Relaxed point defects in Ca2ZnGa3 (Cm)

Each is one defect in a periodic cell, named by the atoms that it adds and removes. Nearby atoms may have rearranged, and its site needn't be the most stable one. Unless it was free, the lattice is the bulk crystal's, which may come from another functional.

One Zn vacancy (Ca16Ga24Zn7), relaxed in r2SCAN:
47
Lattice="10.5634 0 0.0034 -5.0523 8.9068 5.2964 21.1269 -17.8136 0.0068" pbc="T T T"
Ca 15.836 -11.155 0.021
Ca 15.836 -6.659 0.021
Ca 0.047 0 0.023
Ga 7.433 0 0.047
Ga 23.235 -15.575 0.07
Ga 17.963 -13.362 0.072
Ga 23.243 -11.138 0.095
Ga 18.011 -8.907 0.054
Ga 12.68 -6.675 0.091
Ga 7.4 -4.452 0.069
Ga 12.671 -2.239 0.067
Zn 29.453 -15.59 0.978
Zn 24.15 -13.364 0.999
Zn 18.872 -11.134 0.981
Zn 13.613 -8.907 0.969
Zn 18.872 -6.679 0.981
Zn 13.586 -4.45 0.996
Zn 8.326 -2.223 0.971
Ga 26.539 -13.374 2.089
Ga 21.275 -11.136 2.095
Ga 16.001 -8.907 2.101
Ga 10.712 -6.678 2.091
Ga 15.975 -4.44 2.085
Ga 10.716 -2.207 2.096
Ga 5.526 0 2.083
Ga 0.152 2.207 2.092
Ga 22.278 -8.907 3.031
Ga 11.729 -4.434 3.032
Ca 13.762 -2.106 2.996
Ca 3.198 2.106 2.992
Ga 1.165 4.434 3.028
Ga 16.982 -11.145 3.059
Ca 24.373 -11.13 3.107
Ca 19.088 -8.907 3.136
Ca 13.809 -6.684 3.104
Ga 16.982 -6.668 3.059
Ca 8.522 -4.458 3.096
Ga 6.417 -2.235 3.054
Ca 8.491 0 3.116
Ga 6.417 2.235 3.054
Ca -2.041 4.458 3.092
Ga 11.477 0 3.243
Ca 21.362 -6.698 5.293
Ca 16.034 -4.422 5.281
Ca 5.507 0 5.272
Ca 5.47 4.422 5.278
Ca 0.236 6.698 5.286

One interstitial N atom (Ca16Ga24NZn8), relaxed in r2SCAN with the lattice free:
49
Lattice="10.5804 -0.0543 0.0235 -5.0042 -9.0007 5.322 -21.0686 -17.8949 0.0377" pbc="T T T"
Ca 0.047 -4.476 0.023
Ga -13.646 -17.896 0.121
Ga -8.405 -15.677 0.112
Ca -10.492 -13.451 0.076
Ga -13.645 -13.399 0.107
Ga -3.142 -8.976 0.145
Ga 2.153 -6.763 0.103
Ga -3.123 -4.491 0.092
Ga 2.176 -2.228 0.097
Ga -8.33 -11.261 0.211
Ca 5.362 -2.234 0.184
Zn -18.118 -17.827 0.977
Zn -12.746 -15.655 1.017
Zn -7.488 -8.974 0.985
Zn -2.205 -6.748 0.986
Zn 3.084 -4.495 1.04
Zn 8.362 -2.303 1.032
Zn -7.434 -13.463 1.07
Zn -2.21 -11.223 1.065
Ga -15.73 -17.62 1.965
Ga -20.89 -20.135 2.129
Ga -5.087 -8.994 2.13
Ga 0.203 -6.775 2.088
Ga 5.489 -4.663 2.142
Ga -10.367 -15.7 2.152
Ga -5.044 -13.415 2.167
Ga -10.375 -11.187 2.158
Ga -4.12 -6.783 3.045
Ca -23.035 -22.461 3.149
Ga -19.858 -22.376 3.083
Ca -12.676 -17.958 3.101
Ga -9.357 -17.959 3.104
Ca -7.291 -15.683 3.145
Ga -14.656 -15.536 3.069
Ga -9.363 -13.442 3.1
Ga -4.072 -11.206 3.087
Ca -1.975 -8.98 3.14
Ga 1.206 -9.015 3.073
Ca 3.281 -6.781 3.125
Ga -14.415 -20.453 3.164
Ca -17.718 -20.08 3.171
N -15.674 -19.053 3.176
Ca -1.947 -13.444 3.183
Ca -7.253 -11.205 3.158
Ca -15.556 -18.037 5.236
Ca -20.792 -24.578 5.311
Ca -10.232 -20.218 5.349
Ca -10.279 -15.758 5.325
Ca 5.563 -9.046 5.331

One interstitial F atom (Ca24FGa36Zn12), relaxed in r2SCAN with the lattice free:
73
Lattice="0.4124 0 10.662 10.4361 6.6494 -5.3774 21.2847 26.5979 -0.0929" pbc="T T T"
Ca 15.735 13.273 -5.36
Ca 26.386 26.583 -5.429
Zn 29.439 31.009 -4.461
Zn 13.486 11.05 -4.399
Zn 18.801 17.702 -4.413
Zn 24.108 24.348 -4.428
Ga 21.173 22.135 -3.28
Ga 26.513 28.784 -3.297
Ga 15.813 15.485 -3.232
Ga 10.488 8.836 -3.099
Ga 6.244 4.406 -2.28
Ga 11.557 11.044 -2.304
Ca 13.654 13.265 -2.26
Ga 16.861 17.697 -2.298
Ca 18.988 19.897 -2.274
Ga 22.174 24.362 -2.34
Ca 24.324 26.549 -2.299
Ca 8.334 6.621 -2.223
Ca 21.278 22.135 -0.069
Ca 26.657 28.784 -0.081
Ga 2.284 2.186 -0.008
Ga 7.473 8.836 0.02
Ca 10.653 8.836 0
Ga 12.796 11.053 0.017
Ca 10.631 13.281 -0.045
Ga 12.777 15.485 0.016
Ca 15.928 15.485 -0.024
Ga 18.132 22.135 -0.023
Ga 23.383 24.38 -0.019
Ga 28.739 31.006 -0.037
Ga 18.014 17.705 0.07
Zn 13.672 13.272 0.949
Zn 19.003 19.909 0.916
Zn 24.334 26.57 0.886
Zn 8.365 6.619 0.964
Ga 10.797 11.06 2.024
Ga 21.387 24.383 2.011
Ga 5.443 4.407 2.106
Ga 16.037 17.698 2.091
Ga 11.925 8.836 2.857
Ca 8.495 8.836 3.037
Ga 11.738 13.258 3.037
Ga 17.092 19.915 3.004
Ca 19.196 22.135 3.041
Ga 22.385 22.135 2.979
Ca 24.502 24.355 3.025
Ga 22.406 26.575 2.98
Ga 27.737 28.784 2.962
Ca 29.836 31.021 3.011
Ca 3.236 2.186 3.084
Ga 6.425 6.624 3.079
Ca 13.888 11.071 3.078
Ca 13.826 15.485 3.09
Ga 16.977 15.485 3.105
Ca 19.183 17.7 3.062
F 10.03 8.836 4.538
Ca 21.48 24.339 5.24
Ca 5.513 4.388 5.326
Ca 10.787 6.788 5.257
Ca 10.787 10.883 5.257
Ca 16.147 17.697 5.302
Ga 18.303 19.913 5.34
Ga 23.645 26.567 5.302
Ga 7.578 6.616 5.448
Ga 12.947 13.24 5.359
Zn 3.345 2.186 6.239
Zn 13.857 15.485 6.279
Zn 19.228 22.135 6.251
Zn 8.43 8.836 6.414
Ga 21.645 26.56 7.309
Ga 10.951 13.237 7.389
Ga 16.292 19.914 7.391
Ga 5.601 6.623 7.469

One interstitial C atom (CCa24Ga36Zn12), relaxed in r2SCAN with the lattice free:
73
Lattice="0.4323 0.0093 10.6137 10.3909 6.6841 -5.3261 21.2175 26.7493 -0.0268" pbc="T T T"
Ca 15.669 13.376 -5.268
Zn 29.421 31.16 -4.487
Zn 24.025 24.512 -4.361
Zn 13.42 11.142 -4.346
Zn 18.715 17.818 -4.34
Ga 21.109 22.286 -3.26
Ga 26.413 28.937 -3.285
Ga 10.513 8.919 -3.243
Ga 15.814 15.602 -3.218
Ca 8.262 6.689 -2.25
Ga 11.511 11.143 -2.276
Ga 16.822 17.822 -2.28
Ga 22.141 24.511 -2.308
Ca 24.221 26.748 -2.261
Ga 6.083 4.44 -2.227
Ca 13.606 13.368 -2.219
Ca 18.907 20.057 -2.238
Ca 26.513 28.991 -0.074
Ga 2.13 2.232 0.05
Ca 10.581 8.908 -0.028
Ga 12.711 11.136 0.046
Ga 12.719 15.601 0.048
Ca 15.906 15.593 -0.001
Ga 18.033 17.838 0.038
Ga 18.007 22.254 0.046
Ca 21.173 22.311 -0.039
Ga 23.347 24.508 0.029
Ca 21.277 26.749 -0.045
Ga 28.658 31.211 0.005
Ga 7.411 8.928 0.053
Zn 13.628 13.37 0.933
Zn 18.947 20.05 0.934
Zn 24.264 26.751 0.934
Zn 8.325 6.703 0.95
Ga 5.435 4.434 2.059
Ga 10.706 11.14 2.075
Ga 16.012 17.847 2.085
Ga 21.332 24.528 2.081
Ga 15.878 13.4 2.243
Ga 11.72 8.911 3.02
Ga 11.694 13.382 3.037
Ga 17.037 15.65 3.009
Ga 17.005 20.051 3.017
Ga 22.337 22.292 3.009
Ga 22.328 26.76 3.017
Ga 27.649 28.968 2.995
Ca 29.762 31.202 2.984
Ca 3.226 2.231 3.09
Ga 6.384 6.675 3.066
Ca 8.522 8.88 3.11
Ca 13.77 11.142 3.087
Ca 13.847 15.581 3.084
Ca 19.138 17.841 3.076
Ca 19.127 22.266 3.062
Ca 24.437 24.521 3.06
Ca 26.712 26.739 5.244
Ca 5.514 4.484 5.294
Ga 7.803 6.701 5.266
Ca 10.803 11.144 5.288
Ca 16.113 17.828 5.282
Ga 18.241 20.059 5.344
Ca 21.412 20.062 5.27
Ca 21.413 24.528 5.258
Ga 23.552 26.748 5.325
Ga 12.927 13.377 5.362
Zn 19.153 22.287 6.244
Zn 3.234 2.226 6.279
Zn 8.55 8.952 6.298
Zn 13.849 15.601 6.283
C 7.058 5.631 6.827
Ga 10.929 13.38 7.388
Ga 16.247 20.065 7.37
Ga 21.537 26.746 7.374

One interstitial S atom (Ca24Ga36SZn12), relaxed in r2SCAN with the lattice free:
73
Lattice="0.3671 0 10.6638 10.4499 6.7051 -5.4231 21.2668 26.8206 -0.1824" pbc="T T T"
Ca 26.381 26.799 -5.538
Ca 15.717 13.362 -5.404
Zn 29.432 31.216 -4.648
Zn 13.495 11.146 -4.468
Zn 18.753 17.874 -4.453
Zn 24.109 24.566 -4.534
Ga 10.807 8.921 -3.476
Ga 21.172 22.331 -3.407
Ga 26.435 29.037 -3.43
Ga 15.73 15.626 -3.186
Ga 22.173 24.569 -2.465
Ga 11.589 11.17 -2.406
Ga 16.848 17.841 -2.358
Ca 18.959 20.089 -2.367
Ca 24.281 26.781 -2.445
Ga 6.175 4.389 -2.303
Ca 8.345 6.362 -2.287
Ca 13.654 13.39 -2.312
Ca 10.487 8.921 -0.214
Ca 21.247 22.331 -0.205
Ca 21.279 26.771 -0.224
Ca 26.599 29.037 -0.2
Ga 2.251 2.216 -0.087
Ga 12.725 11.143 -0.053
Ca 10.628 13.399 -0.078
Ca 15.923 15.626 -0.066
Ga 18.068 22.331 -0.112
Ga 23.379 24.563 -0.124
Ga 28.683 31.255 -0.143
Ga 12.746 15.626 -0.029
Ga 18.065 17.862 -0.026
Ga 7.31 8.921 0.278
Zn 18.982 20.152 0.775
Zn 24.312 26.812 0.773
Zn 13.659 13.392 0.889
Zn 8.303 6.673 0.97
Ga 21.391 24.535 1.895
Ga 10.712 11.14 1.99
Ga 16.073 17.87 1.981
Ga 5.425 4.449 2.077
Ga 22.406 26.788 2.834
Ga 27.685 29.037 2.84
Ga 11.741 8.921 2.913
Ga 16.992 20.159 2.938
Ga 22.358 22.331 2.888
Ca 24.471 24.568 2.928
Ca 29.776 31.279 2.873
Ca 13.831 11.176 2.978
Ga 11.723 13.389 2.958
Ca 13.784 15.626 2.998
Ca 19.162 18.186 2.954
Ca 19.149 22.331 2.952
Ca 3.235 2.216 3.109
Ga 6.398 6.706 3.065
Ca 8.539 8.921 3.056
Ga 16.799 15.626 3.225
Ca 10.829 11.187 5.199
Ca 21.445 24.559 5.163
Ga 23.542 26.814 5.188
Ca 5.481 4.453 5.308
Ga 12.929 13.395 5.3
Ca 16.084 17.891 5.26
Ga 18.233 20.113 5.28
Ga 7.615 6.685 5.397
Zn 8.764 8.921 6.028
Zn 13.835 15.626 6.209
Zn 19.166 22.331 6.18
Zn 3.171 2.216 6.273
Ga 21.529 26.818 7.23
Ga 10.941 13.423 7.318
Ga 16.242 20.098 7.317
Ga 5.623 6.678 7.404
S 8.76 8.921 8.443

One interstitial H atom (Ca24Ga36HZn12), relaxed in r2SCAN with the lattice free:
73
Lattice="0.4384 0 10.6292 10.38 6.6562 -5.333 21.1983 26.6246 -0.0368" pbc="T T T"
Ca 26.27 26.615 -5.355
Zn 13.546 11.086 -4.507
Zn 18.744 17.742 -4.395
Zn 24.001 24.398 -4.359
Zn 29.33 31.055 -4.374
Ga 10.536 8.867 -3.277
Ga 26.409 28.833 -3.252
Ga 15.792 15.525 -3.225
Ga 21.101 22.165 -3.247
Ga 6.215 4.43 -2.259
Ga 16.778 17.742 -2.257
Ga 22.111 24.398 -2.289
Ca 8.318 6.663 -2.216
Ca 13.584 13.27 -2.233
Ca 18.909 19.949 -2.24
Ca 24.21 26.622 -2.236
Ga 11.304 11.086 -2.117
H 9.995 11.086 -0.918
Ca 5.304 6.657 -0.004
Ca 10.567 8.929 -0.024
Ga 12.826 11.086 0.045
Ca 10.567 13.243 -0.024
Ga 12.713 15.509 0.048
Ca 15.89 15.526 -0.022
Ga 18.036 17.742 0.017
Ga 18.032 22.174 0.04
Ca 21.202 22.186 -0.036
Ga 23.338 24.398 0.035
Ca 21.202 26.611 -0.036
Ca 26.503 28.827 -0.041
Ga 28.639 31.055 0.018
Ga 2.146 2.213 0.074
Ga 7.404 8.868 0.076
Zn 8.339 6.655 0.98
Zn 13.65 13.318 0.957
Zn 18.942 19.956 0.951
Zn 24.242 26.616 0.961
Ga 5.398 4.43 2.143
Ga 10.737 11.086 2.133
Ga 15.996 17.742 2.088
Ga 21.313 24.398 2.091
Ga 6.44 6.654 3.044
Ga 11.734 8.866 3.045
Ca 13.842 11.086 3.035
Ga 11.734 13.307 3.045
Ga 17.024 15.521 3.031
Ca 19.067 17.742 3.049
Ga 17.024 19.964 3.031
Ga 22.328 22.179 3.023
Ga 22.328 26.618 3.023
Ga 27.638 28.83 3.008
Ca 3.204 2.246 3.1
Ca 8.529 8.88 3.093
Ca 13.83 15.519 3.097
Ca 19.136 22.165 3.08
Ca 24.418 24.398 3.077
Ca 29.728 31.055 3.055
Ca 5.552 4.43 5.321
Ca 10.833 11.086 5.311
Ca 16.116 17.742 5.309
Ca 21.416 24.398 5.292
Ga 23.531 26.631 5.344
Ga 7.652 6.655 5.373
Ga 12.964 13.303 5.37
Ga 18.222 19.961 5.373
Zn 3.27 2.198 6.29
Zn 8.562 8.872 6.284
Zn 13.862 15.524 6.294
Zn 19.158 22.173 6.276
Ga 5.649 6.652 7.414
Ga 10.974 13.306 7.353
Ga 16.231 19.959 7.404
Ga 21.54 26.631 7.382

One interstitial O atom (Ca24Ga36OZn12), relaxed in r2SCAN with the lattice free:
73
Lattice="-0.4548 -0.0231 -10.6241 10.3553 -6.6798 -5.3282 21.137 -26.7173 -0.0604" pbc="T T T"
Zn 28.77 -31.187 -15.025
Zn 23.474 -24.499 -15.011
Zn 18.194 -17.804 -14.981
Zn 12.928 -11.132 -14.975
Ga 25.866 -28.961 -13.922
Ga 15.289 -15.605 -13.871
Ga 10.017 -8.914 -13.872
Ga 20.667 -22.214 -13.835
Ga 5.683 -4.522 -13.008
Ca 23.682 -26.722 -12.901
Ga 21.594 -24.484 -12.95
Ga 16.291 -17.817 -12.925
Ca 13.122 -13.356 -12.863
Ga 11.018 -11.139 -12.915
Ca 7.819 -6.733 -12.888
Ca 18.416 -19.996 -12.816
Ca 25.969 -28.929 -10.692
Ca 20.679 -22.258 -10.669
Ca 15.381 -15.597 -10.673
Ca 10.112 -13.335 -10.652
Ca 10.105 -8.899 -10.653
Ga 6.772 -4.726 -10.669
Ga 22.796 -24.493 -10.616
Ga 17.505 -22.28 -10.611
Ga 17.51 -17.818 -10.588
Ga 12.212 -15.592 -10.604
Ga 12.235 -11.125 -10.584
Ga 6.93 -8.932 -10.57
Ga 1.665 -2.228 -10.571
Zn 23.707 -26.713 -9.708
Zn 18.415 -20.055 -9.658
Zn 13.126 -13.369 -9.676
Zn 7.86 -6.757 -9.646
Ga 20.826 -24.501 -8.625
Ga 15.521 -17.832 -8.575
Ga 15.49 -13.382 -8.598
Ga 10.246 -11.115 -8.551
Ga 4.971 -4.444 -8.566
Ga 27.133 -28.934 -7.678
Ga 21.851 -22.253 -7.657
Ca 29.194 -31.173 -7.576
Ga 21.794 -26.715 -7.634
Ca 23.903 -24.491 -7.575
Ga 16.537 -20.063 -7.607
Ca 18.627 -17.808 -7.557
Ca 13.346 -15.595 -7.555
Ga 16.531 -15.599 -7.624
Ga 11.277 -13.333 -7.57
Ca 13.35 -11.11 -7.555
Ga 11.254 -8.879 -7.605
Ga 5.959 -6.696 -7.604
Ca 18.646 -22.332 -7.513
Ca 8.055 -8.925 -7.529
Ca 2.77 -2.218 -7.528
O 18.862 -23.405 -5.585
Ca 26.189 -26.712 -5.383
Ca 20.829 -24.42 -5.4
Ca 15.597 -17.789 -5.362
Ca 15.562 -13.406 -5.365
Ca 5.037 -4.446 -5.359
Ga 23.017 -26.701 -5.318
Ga 17.723 -19.954 -5.275
Ga 12.454 -13.333 -5.253
Ca 10.337 -11.117 -5.332
Ga 7.166 -6.683 -5.277
Ca 10.338 -6.668 -5.347
Zn 13.357 -15.58 -4.353
Zn 8.073 -8.912 -4.354
Zn 2.786 -2.209 -4.338
Zn 18.757 -22.008 -4.2
Ga 21.018 -26.682 -3.298
Ga 15.733 -20.015 -3.259
Ga 10.444 -13.351 -3.232

One interstitial B atom (BCa24Ga36Zn12), relaxed in r2SCAN with the lattice free:
73
Lattice="0.4201 0 10.6094 10.3842 6.6944 -5.3413 21.1885 26.7776 -0.0733" pbc="T T T"
Ca 10.398 6.724 -5.325
Zn 29.318 31.199 -4.467
Zn 13.436 11.151 -4.387
Zn 24.023 24.543 -4.405
Zn 18.7 17.873 -4.313
Ga 21.111 22.313 -3.281
Ga 26.356 29.008 -3.302
Ga 15.759 15.619 -3.221
Ga 10.34 8.924 -3.05
Ga 11.569 11.164 -2.354
Ga 6.185 4.417 -2.287
Ca 13.623 13.382 -2.263
Ga 16.808 17.852 -2.307
Ca 18.909 20.089 -2.259
Ga 22.11 24.538 -2.336
Ca 24.206 26.76 -2.312
Ca 8.338 6.422 -2.236
Ca 10.538 8.924 -0.073
Ca 15.878 15.619 -0.056
Ca 21.208 22.313 -0.096
Ca 26.504 29.008 -0.091
Ga 2.209 2.23 -0.043
Ca 5.312 6.707 -0.021
Ga 7.574 8.924 -0.023
Ga 12.696 11.153 0.01
Ca 10.616 13.404 -0.031
Ga 12.741 15.619 0.014
Ga 18.003 17.862 0.026
Ga 18.015 22.313 -0.026
Ga 23.325 24.549 -0.023
Ga 28.61 31.228 -0.025
Zn 13.639 13.389 0.936
Zn 18.933 20.121 0.874
Zn 24.24 26.781 0.881
Zn 8.316 6.671 1.029
Ga 10.72 11.155 2.049
Ga 16.03 17.88 2.021
Ga 21.337 24.52 1.989
Ga 5.429 4.461 2.055
Ga 22.374 26.768 2.914
Ga 27.597 29.008 2.948
Ga 6.424 6.692 3.034
Ga 11.717 8.924 2.998
Ca 13.821 11.172 3.029
Ga 11.726 13.394 3.006
Ga 17.053 15.619 2.998
Ca 19.142 18.121 3.032
Ga 16.989 20.126 2.981
Ca 19.125 22.313 3.018
Ga 22.327 22.313 2.962
Ca 24.428 24.55 3.005
Ca 29.713 31.232 3.009
Ca 3.196 2.23 3.051
Ca 8.517 8.924 3.104
Ca 13.864 15.619 3.052
Ca 16.116 17.836 5.248
Ca 21.42 24.528 5.237
Ca 26.681 26.788 5.193
Ca 5.492 4.45 5.266
Ca 10.818 11.125 5.284
Ga 12.941 13.383 5.318
Ga 18.226 20.093 5.317
Ga 23.5 26.779 5.278
Ga 7.619 6.681 5.368
Zn 3.23 2.23 6.249
Zn 13.856 15.619 6.217
Zn 19.148 22.313 6.223
Zn 8.531 8.924 6.314
Ga 10.953 13.412 7.331
Ga 16.233 20.083 7.323
Ga 21.524 26.777 7.317
Ga 5.645 6.664 7.362
B 8.854 8.924 8.606

One interstitial He atom (Ca24Ga36HeZn12), relaxed in r2SCAN with the lattice free:
73
Lattice="0.4275 0 10.6297 10.4004 6.6631 -5.345 21.2284 26.6522 -0.0603" pbc="T T T"
Zn 13.509 11.104 -4.428
Zn 24.064 24.43 -4.423
Zn 29.378 31.093 -4.434
Zn 18.609 17.767 -4.264
Ga 10.516 8.892 -3.259
Ga 15.831 15.549 -3.276
Ga 21.144 22.212 -3.289
Ga 26.453 28.874 -3.316
Ga 11.692 11.104 -2.472
Ga 6.248 4.441 -2.31
Ca 8.34 6.675 -2.254
Ca 13.66 13.339 -2.271
Ga 16.8 17.767 -2.28
Ca 18.949 19.998 -2.283
Ga 22.152 24.43 -2.344
Ca 24.249 26.654 -2.303
He 9.762 11.104 -0.813
Ca 15.926 15.545 -0.062
Ca 21.239 22.206 -0.081
Ca 26.548 28.872 -0.103
Ga 28.695 31.093 -0.053
Ga 2.148 2.225 0.036
Ga 7.447 8.888 0.014
Ca 10.642 8.853 -0.039
Ga 12.75 11.104 -0.012
Ga 12.761 15.547 0.005
Ga 18.058 17.767 -0.016
Ga 18.065 22.215 -0.013
Ga 23.369 24.43 -0.026
Zn 8.359 6.662 0.933
Zn 13.671 13.318 0.921
Zn 18.972 19.996 0.893
Zn 24.281 26.65 0.892
Ga 10.726 11.104 2.045
Ga 16.024 17.767 2.045
Ga 21.357 24.43 2.015
Ga 5.455 4.441 2.052
Ca 19.086 17.767 2.944
Ga 27.681 28.873 2.947
Ga 6.452 6.66 3.007
Ga 11.76 8.891 2.994
Ca 13.871 11.104 3.037
Ga 11.76 13.317 2.994
Ca 13.849 15.542 3.042
Ga 17.043 15.541 2.989
Ga 17.043 19.993 2.989
Ca 19.168 22.195 3.031
Ga 22.365 22.204 2.963
Ca 24.458 24.43 3.017
Ga 22.365 26.655 2.963
Ca 29.782 31.093 2.998
Ca 3.26 2.205 3.074
Ca 8.548 8.872 3.062
Ca 10.834 11.104 5.245
Ca 16.125 17.767 5.246
Ca 21.454 24.43 5.231
Ca 5.524 4.441 5.274
Ga 7.664 6.655 5.332
Ga 12.976 13.32 5.321
Ga 18.274 19.982 5.299
Ga 23.589 26.65 5.29
Zn 8.572 8.875 6.238
Zn 13.88 15.547 6.237
Zn 19.187 22.208 6.218
Zn 3.27 2.226 6.266
Ga 21.571 26.648 7.341
Ga 5.652 6.66 7.374
Ga 10.944 13.316 7.37
Ga 16.258 19.985 7.353
Ca 21.667 26.654 10.548
Ca 5.747 6.662 10.587
Ca 11.069 13.354 10.591
Ca 16.354 19.988 10.568
